Relaxed structures from a DFT study of the gas-phase ligand exchange MoCl4 + Zn(C2H5)2 → Mo(C2H5)Cl3 + Zn(C2H5)Cl

They can include metastable forms and fragments. Learned potentials proposed many of the starting structures.

A free molecule (2 C, 3 Cl, 5 H and 1 Mo atoms, triplet), relaxed in ωB97X-D3(BJ):
11
pbc="F F F"
Mo 0.059 0.305 1.524
C -0.626 0.188 -0.412
H -1.577 -0.377 -0.369
H -0.87 1.223 -0.718
C 0.392 -0.465 -1.347
H -0.002 -0.521 -2.376
H 1.332 0.107 -1.383
H 0.632 -1.492 -1.029
Cl -1.639 1.293 2.595
Cl 0.392 -1.826 2.126
Cl 1.905 1.566 1.389

A free molecule (2 C, 3 Cl, 5 H and 1 Mo atoms, singlet), relaxed in ωB97X-D3(BJ):
11
pbc="F F F"
Mo 1.154 -0.523 0.307
C -0.781 -0.569 -0.324
H -0.88 -0.937 -1.357
H -1.431 -1.151 0.348
C -0.888 0.943 -0.169
H -1.629 1.243 0.586
H 0.068 1.411 0.2
H -1.076 1.457 -1.122
Cl 1.857 -2.649 0.267
Cl 1.214 0.157 2.454
Cl 2.393 0.618 -1.191

The products' complex (4 C, 4 Cl, 10 H, 1 Mo and 1 Zn atoms, triplet), relaxed in ωB97X-D3(BJ):
20
pbc="F F F"
Mo -1.2 0.923 -0.094
Cl 1.207 1.621 -0.397
Cl -3.419 0.391 0.025
Cl -0.26 -0.49 1.537
Cl -0.791 -0.48 -1.901
Zn 1.33 -0.68 -0.454
C -1.495 2.97 -0.095
H -2.445 3.178 -0.609
H -0.675 3.594 -0.463
C -1.608 2.847 1.402
H -1.502 1.77 1.761
H -0.801 3.359 1.941
H -2.597 3.113 1.797
C 2.425 -2.288 -0.658
H 3.2 -2.29 0.127
H 2.963 -2.228 -1.619
C 1.586 -3.571 -0.589
H 1.056 -3.662 0.374
H 2.207 -4.477 -0.705
H 0.819 -3.6 -1.38

The reactants' complex (4 C, 4 Cl, 10 H, 1 Mo and 1 Zn atoms, triplet), relaxed in ωB97X-D3(BJ):
20
pbc="F F F"
Mo -0.464 -0.465 -2.099
Cl 1.466 0.737 -2.003
Cl -0.617 -2.034 -0.467
Cl 0.31 -1.927 -3.674
Cl -2.287 0.119 -3.269
Zn 0.326 0.328 0.425
C 1.634 0.001 1.83
H 1.109 -0.381 2.723
H 2.091 0.959 2.132
C 2.718 -0.992 1.383
H 2.287 -1.965 1.095
H 3.278 -0.618 0.51
H 3.454 -1.186 2.183
C -1.319 1.177 -0.494
H -1.482 1.732 -1.429
H -0.888 2.003 0.122
C -2.642 0.723 0.134
H -3.155 -0.014 -0.502
H -3.335 1.565 0.289
H -2.484 0.24 1.112
